Relaxed structures from a DFT study of these cases:
- the reaction Cu* + Hacac(g) → Cu(acac)(g) + 0.5 H2(g) at the added Cu atom (originally bonded to 3 Cu) on Cu(111) with an adatom
- the reaction Cu* + Hacac(g) → Cu(acac)* + 0.5 H2(g) at the added Cu atom (originally bonded to 3 Cu) on Cu(111) with an adatom
- the reaction Cu(acac)* → Cu(acac)(g) at the added Cu atom (originally bonded to 3 Cu) on Cu(111) with an adatom
- the added Cu atom (originally bonded to 3 Cu) carrying 1 acac on Cu(111) with an adatom
- the etch reaction Cu(s) + Hacac(g) → Cu(acac)(g) + 0.5 H2(g) of bulk Cu (Fm-3m)

They can include metastable forms and reference structures, such as a clean host or a free molecule. Learned potentials proposed many of the starting structures, and made any amorphous part.

A slab (C5Cu76H7O2), relaxed in r2SCAN+rVV10 with the first 25 atoms held:
90
Lattice="12.5875 0 0 6.2938 10.9011 0 0 0 25" pbc="T T F"
Cu 1.259 0.727 6
Cu 3.776 0.727 6
Cu 6.294 0.727 6
Cu 8.811 0.727 6
Cu 11.329 0.727 6
Cu 2.518 2.907 6
Cu 5.035 2.907 6
Cu 7.553 2.907 6
Cu 10.07 2.907 6
Cu 12.588 2.907 6
Cu 3.776 5.087 6
Cu 6.294 5.087 6
Cu 8.811 5.087 6
Cu 11.329 5.087 6
Cu 13.846 5.087 6
Cu 5.035 7.267 6
Cu 7.553 7.267 6
Cu 10.07 7.267 6
Cu 12.588 7.267 6
Cu 15.105 7.267 6
Cu 6.294 9.448 6
Cu 8.811 9.448 6
Cu 11.329 9.448 6
Cu 13.846 9.448 6
Cu 16.364 9.448 6
Cu 2.514 1.456 8.03
Cu 5.032 1.452 8.03
Cu 7.556 1.458 8.04
Cu 10.07 1.455 8.04
Cu 12.583 1.455 8.032
Cu 3.771 3.636 8.029
Cu 6.289 3.629 8.016
Cu 8.822 3.631 8.016
Cu 11.32 3.638 8.047
Cu 13.843 3.637 8.032
Cu 7.538 5.822 8.037
Cu 10.079 5.805 8.017
Cu 12.587 5.814 8.039
Cu 15.108 5.814 8.031
Cu 8.813 8.002 8.016
Cu 11.327 7.99 8.039
Cu 13.846 7.994 8.032
Cu 16.365 7.993 8.033
Cu 7.548 10.179 8.027
Cu 10.071 10.179 8.03
Cu 12.588 10.174 8.032
Cu 15.105 10.175 8.032
Cu 17.624 10.172 8.031
Cu 5.055 5.823 8.076
Cu 6.296 7.972 8.074
Cu 7.544 4.311 9.996
Cu 8.847 6.574 9.992
Cu 2.517 0.008 10.066
Cu 5.036 0 10.067
Cu 7.552 0 10.068
Cu 10.069 0.002 10.069
Cu 12.585 0.005 10.065
Cu 3.77 2.177 10.066
Cu 6.285 2.166 10.062
Cu 8.815 2.183 10.089
Cu 11.329 2.181 10.07
Cu 13.843 2.183 10.065
Cu 5.017 4.337 10.056
Cu 10.06 4.363 10.127
Cu 12.586 4.36 10.069
Cu 15.099 4.361 10.066
Cu 11.33 6.537 10.085
Cu 13.844 6.54 10.069
Cu 16.35 6.541 10.063
Cu 7.565 8.75 10.053
Cu 10.078 8.737 10.061
Cu 12.59 8.721 10.068
Cu 15.101 8.723 10.064
Cu 17.614 8.734 10.062
Cu 6.295 6.541 10.233
Cu 8.601 5.21 11.91
O 6.836 6.255 12.211
H 5.366 8.428 12.711
H 4.421 6.969 12.97
C 6.503 6.755 13.352
C 5.246 7.563 13.377
O 9.094 5.268 13.747
H 4.991 7.914 14.375
C 7.248 6.584 14.515
C 8.463 5.879 14.659
H 6.854 7.051 15.407
C 9.113 5.847 16.015
H 10.06 6.389 15.958
H 9.353 4.815 16.272
H 8.495 6.29 16.792

A slab (C5Cu76H7O2), relaxed in r2SCAN+rVV10 with the first 25 atoms held:
90
Lattice="12.5875 0 0 6.2938 10.9011 0 0 0 25" pbc="T T F"
Cu 1.259 0.727 6
Cu 3.776 0.727 6
Cu 6.294 0.727 6
Cu 8.811 0.727 6
Cu 11.329 0.727 6
Cu 2.518 2.907 6
Cu 5.035 2.907 6
Cu 7.553 2.907 6
Cu 10.07 2.907 6
Cu 12.588 2.907 6
Cu 3.776 5.087 6
Cu 6.294 5.087 6
Cu 8.811 5.087 6
Cu 11.329 5.087 6
Cu 13.846 5.087 6
Cu 5.035 7.267 6
Cu 7.553 7.267 6
Cu 10.07 7.267 6
Cu 12.588 7.267 6
Cu 15.105 7.267 6
Cu 6.294 9.448 6
Cu 8.811 9.448 6
Cu 11.329 9.448 6
Cu 13.846 9.448 6
Cu 16.364 9.448 6
Cu 2.516 1.455 8.028
Cu 5.034 1.452 8.029
Cu 7.558 1.458 8.041
Cu 10.07 1.456 8.039
Cu 12.586 1.455 8.03
Cu 3.773 3.635 8.024
Cu 6.297 3.634 8.027
Cu 8.818 3.633 8.017
Cu 11.325 3.636 8.034
Cu 13.844 3.634 8.03
Cu 10.074 5.808 8.016
Cu 12.585 5.813 8.04
Cu 15.105 5.813 8.03
Cu 8.812 7.993 8.025
Cu 11.327 7.987 8.042
Cu 13.846 7.993 8.032
Cu 16.364 7.994 8.032
Cu 7.55 10.177 8.024
Cu 10.071 10.176 8.029
Cu 12.588 10.174 8.034
Cu 15.106 10.175 8.032
Cu 17.623 10.174 8.03
Cu 5.053 5.827 8.072
Cu 7.532 5.825 8.067
Cu 6.292 7.972 8.072
Cu 5.02 4.342 10.037
Cu 7.554 4.319 10.032
Cu 8.848 6.565 10.026
Cu 7.56 8.744 10.038
Cu 2.518 0.006 10.064
Cu 5.036 0 10.067
Cu 7.553 0 10.069
Cu 10.068 0.005 10.071
Cu 12.586 0.005 10.06
Cu 1.26 2.18 10.066
Cu 3.771 2.176 10.063
Cu 6.285 2.165 10.062
Cu 8.819 2.186 10.092
Cu 11.335 2.177 10.069
Cu 10.085 4.352 10.084
Cu 12.593 4.356 10.069
Cu 15.1 4.36 10.06
Cu 11.325 6.53 10.094
Cu 13.84 6.54 10.071
Cu 16.339 6.545 10.057
Cu 10.079 8.738 10.062
Cu 12.587 8.72 10.069
Cu 15.098 8.725 10.067
Cu 17.607 8.739 10.057
Cu 6.281 6.547 10.305
Cu 8.764 5.133 11.934
C 6.213 6.581 12.535
H 5.278 7.111 12.702
O 7.163 4.426 12.933
H 4.002 5.15 12.92
C 6.165 5.183 12.904
O 8.551 6.869 12.935
C 7.39 7.34 12.908
H 6.339 9.226 12.884
H 4.793 3.557 13.117
H 8.098 9.338 13.193
C 4.848 4.618 13.357
C 7.195 8.755 13.371
H 4.79 4.723 14.446
H 7.002 8.74 14.448

A slab (C5Cu76H7O2), relaxed in r2SCAN+rVV10 with the first 25 atoms held:
90
Lattice="12.5875 0 0 6.2938 10.9011 0 0 0 25" pbc="T T F"
Cu 1.259 0.727 6
Cu 3.776 0.727 6
Cu 6.294 0.727 6
Cu 8.811 0.727 6
Cu 11.329 0.727 6
Cu 2.518 2.907 6
Cu 5.035 2.907 6
Cu 7.553 2.907 6
Cu 10.07 2.907 6
Cu 12.588 2.907 6
Cu 3.776 5.087 6
Cu 6.294 5.087 6
Cu 8.811 5.087 6
Cu 11.329 5.087 6
Cu 13.846 5.087 6
Cu 5.035 7.267 6
Cu 7.553 7.267 6
Cu 10.07 7.267 6
Cu 12.588 7.267 6
Cu 15.105 7.267 6
Cu 6.294 9.448 6
Cu 8.811 9.448 6
Cu 11.329 9.448 6
Cu 13.846 9.448 6
Cu 16.364 9.448 6
Cu 2.514 1.456 8.03
Cu 5.032 1.452 8.031
Cu 7.556 1.457 8.039
Cu 10.07 1.455 8.039
Cu 12.584 1.455 8.032
Cu 3.772 3.636 8.028
Cu 6.289 3.629 8.018
Cu 8.823 3.63 8.016
Cu 11.32 3.638 8.047
Cu 13.843 3.636 8.032
Cu 7.538 5.822 8.038
Cu 10.078 5.805 8.017
Cu 12.586 5.814 8.039
Cu 15.108 5.814 8.031
Cu 8.812 8.001 8.017
Cu 11.327 7.99 8.039
Cu 13.846 7.993 8.032
Cu 16.365 7.993 8.033
Cu 7.548 10.178 8.028
Cu 10.07 10.178 8.03
Cu 12.588 10.174 8.033
Cu 15.106 10.175 8.032
Cu 17.624 10.172 8.032
Cu 5.055 5.822 8.075
Cu 6.297 7.973 8.075
Cu 7.545 4.312 9.996
Cu 8.849 6.572 9.996
Cu 2.517 0.009 10.067
Cu 5.036 0 10.068
Cu 7.553 -0.001 10.069
Cu 10.069 0.003 10.069
Cu 12.584 0.005 10.066
Cu 3.769 2.177 10.067
Cu 6.285 2.166 10.062
Cu 8.814 2.182 10.089
Cu 11.329 2.181 10.07
Cu 13.843 2.182 10.065
Cu 5.017 4.337 10.055
Cu 10.062 4.364 10.128
Cu 12.586 4.36 10.07
Cu 15.099 4.361 10.066
Cu 11.329 6.537 10.088
Cu 13.844 6.54 10.069
Cu 16.348 6.542 10.064
Cu 7.564 8.75 10.054
Cu 10.078 8.736 10.062
Cu 12.588 8.721 10.069
Cu 15.1 8.724 10.064
Cu 17.613 8.734 10.064
Cu 6.293 6.542 10.232
Cu 8.605 5.203 11.914
O 6.83 6.24 12.202
H 5.208 8.239 12.837
H 4.31 6.73 12.855
C 6.363 6.536 13.366
C 5.078 7.3 13.389
O 8.938 5.028 13.781
H 4.734 7.518 14.398
C 6.99 6.184 14.557
C 8.201 5.473 14.71
H 6.495 6.491 15.467
C 8.697 5.198 16.103
H 8.814 4.12 16.23
H 9.689 5.639 16.218
H 8.035 5.587 16.873

A slab (C5Cu76H7O2), relaxed in r2SCAN+rVV10 with the first 25 atoms held:
90
Lattice="12.5875 0 0 6.2938 10.9011 0 0 0 25" pbc="T T F"
Cu 1.259 0.727 6
Cu 3.776 0.727 6
Cu 6.294 0.727 6
Cu 8.811 0.727 6
Cu 11.329 0.727 6
Cu 2.518 2.907 6
Cu 5.035 2.907 6
Cu 7.553 2.907 6
Cu 10.07 2.907 6
Cu 12.588 2.907 6
Cu 3.776 5.087 6
Cu 6.294 5.087 6
Cu 8.811 5.087 6
Cu 11.329 5.087 6
Cu 13.846 5.087 6
Cu 5.035 7.267 6
Cu 7.553 7.267 6
Cu 10.07 7.267 6
Cu 12.588 7.267 6
Cu 15.105 7.267 6
Cu 6.294 9.448 6
Cu 8.811 9.448 6
Cu 11.329 9.448 6
Cu 13.846 9.448 6
Cu 16.364 9.448 6
Cu 2.514 1.455 8.03
Cu 5.032 1.452 8.031
Cu 7.556 1.457 8.039
Cu 10.07 1.455 8.039
Cu 12.584 1.455 8.032
Cu 3.771 3.636 8.028
Cu 6.289 3.629 8.018
Cu 8.823 3.63 8.017
Cu 11.321 3.638 8.047
Cu 13.843 3.636 8.032
Cu 7.539 5.822 8.038
Cu 10.079 5.805 8.016
Cu 12.586 5.813 8.039
Cu 15.107 5.814 8.031
Cu 8.812 8.001 8.018
Cu 11.327 7.99 8.039
Cu 13.846 7.993 8.032
Cu 16.365 7.993 8.033
Cu 7.549 10.178 8.028
Cu 10.07 10.178 8.03
Cu 12.588 10.174 8.033
Cu 15.106 10.175 8.032
Cu 17.624 10.172 8.031
Cu 5.055 5.822 8.074
Cu 6.296 7.973 8.075
Cu 7.545 4.312 9.997
Cu 8.849 6.571 9.997
Cu 2.517 0.008 10.067
Cu 5.035 0 10.068
Cu 7.553 -0.001 10.069
Cu 10.069 0.002 10.069
Cu 12.584 0.005 10.066
Cu 3.769 2.176 10.067
Cu 6.285 2.166 10.062
Cu 8.815 2.182 10.088
Cu 11.328 2.181 10.07
Cu 13.843 2.182 10.065
Cu 5.017 4.336 10.054
Cu 10.063 4.365 10.127
Cu 12.586 4.36 10.07
Cu 15.099 4.361 10.066
Cu 11.329 6.537 10.089
Cu 13.844 6.54 10.069
Cu 16.348 6.542 10.063
Cu 7.564 8.749 10.055
Cu 10.078 8.736 10.062
Cu 12.588 8.721 10.069
Cu 15.1 8.724 10.064
Cu 17.613 8.734 10.063
Cu 6.292 6.542 10.229
Cu 8.608 5.205 11.915
O 6.825 6.233 12.199
H 4.286 6.658 12.83
H 5.155 8.184 12.85
C 6.336 6.494 13.363
C 5.037 7.233 13.383
O 8.921 5.004 13.782
H 4.677 7.425 14.391
C 6.951 6.124 14.555
C 8.167 5.422 14.71
H 6.438 6.404 15.464
C 8.644 5.12 16.103
H 8.718 4.037 16.222
H 9.651 5.521 16.227
H 7.991 5.525 16.872

A molecule (C5CuH7O2), relaxed in r2SCAN+rVV10:
15
C5CuH7O2
Cu 2.319 0.8 -0.767
O 2.186 -0.652 0.358
C 0.927 -0.815 0.566
C 0.603 -1.966 1.477
C -0.142 -0.05 0.045
C -0.181 1.07 -0.816
C -1.522 1.65 -1.172
O 0.813 1.685 -1.354
H 1.105 -1.815 2.434
H 1.01 -2.885 1.049
H -0.464 -2.087 1.643
H -1.118 -0.387 0.368
H -1.629 1.658 -2.258
H -1.558 2.69 -0.843
H -2.35 1.103 -0.729
